Relaxed surfaces of ScSbS3 (Pnma)

Miller indices refer to the conventional cell with roughly a = 9.1 Å, b = 3.8 Å, c = 13.2 Å. A slab's termination, or an adsorbate's site, needn't be the most stable one. Unless it was free, the lattice is the bulk crystal's, which may come from another functional.

A (103) slab (36 S, 12 Sb and 12 Sc atoms), relaxed in r2SCAN+rVV10 with the first 32 atoms held:
60
Lattice="3.7492 0 0 0 31.0253 0 0 0 30.1686" pbc="T T F"
Sc 0.937 1.108 12.203
S 2.812 2.962 12.254
S 2.812 11.827 12.483
S 0.937 14.831 12.469
S 2.812 30.447 12.517
S 2.812 18.279 12.675
S 0.937 21.255 13.544
S 0.937 9.087 13.703
S 0.937 27.707 13.736
S 2.812 24.703 13.751
S 0.937 5.547 13.966
Sc 2.812 7.401 14.017
S 0.937 1.35 14.82
Sb 2.812 3.055 14.792
Sc 2.812 22.491 14.927
Sb 0.937 19.256 15.112
Sb 2.812 28.787 15.057
Sc 0.937 25.552 15.241
S 2.812 15.668 15.348
Sb 0.937 13.963 15.376
Sc 0.937 9.617 16.152
S 2.812 11.471 16.203
S 2.812 20.336 16.432
S 0.937 23.34 16.418
S 2.812 7.931 16.466
S 2.812 26.788 16.624
S 0.937 29.764 17.493
S 2.812 2.187 17.7
S 0.937 5.191 17.686
S 0.937 17.596 17.652
S 0.937 14.056 17.915
Sc 2.812 15.91 17.966
S 2.812 29.518 7.349
Sb 0.937 27.903 7.824
S 0.937 12.771 9.566
S 0.937 0.703 9.749
S 2.812 16.195 9.75
S 0.937 19.352 9.837
Sc 2.812 30.081 10.056
S 0.937 28.169 10.179
Sc 2.812 14.041 10.93
Sb 0.937 10.896 11.102
Sc 0.937 17.061 11.172
S 2.812 7.052 11.342
Sb 2.812 20.292 11.291
Sb 0.937 5.332 11.527
Sb 2.812 11.686 18.642
S 0.937 9.966 18.827
Sb 0.937 27.751 18.877
Sc 2.812 30.982 18.997
Sb 2.812 6.122 19.067
Sc 0.937 2.977 19.239
S 2.812 19.874 19.99
Sc 0.937 17.962 20.113
S 2.812 28.691 20.332
S 0.937 0.822 20.419
S 2.812 16.315 20.419
S 2.812 4.247 20.603
Sb 2.812 20.14 22.345
S 0.937 18.525 22.82
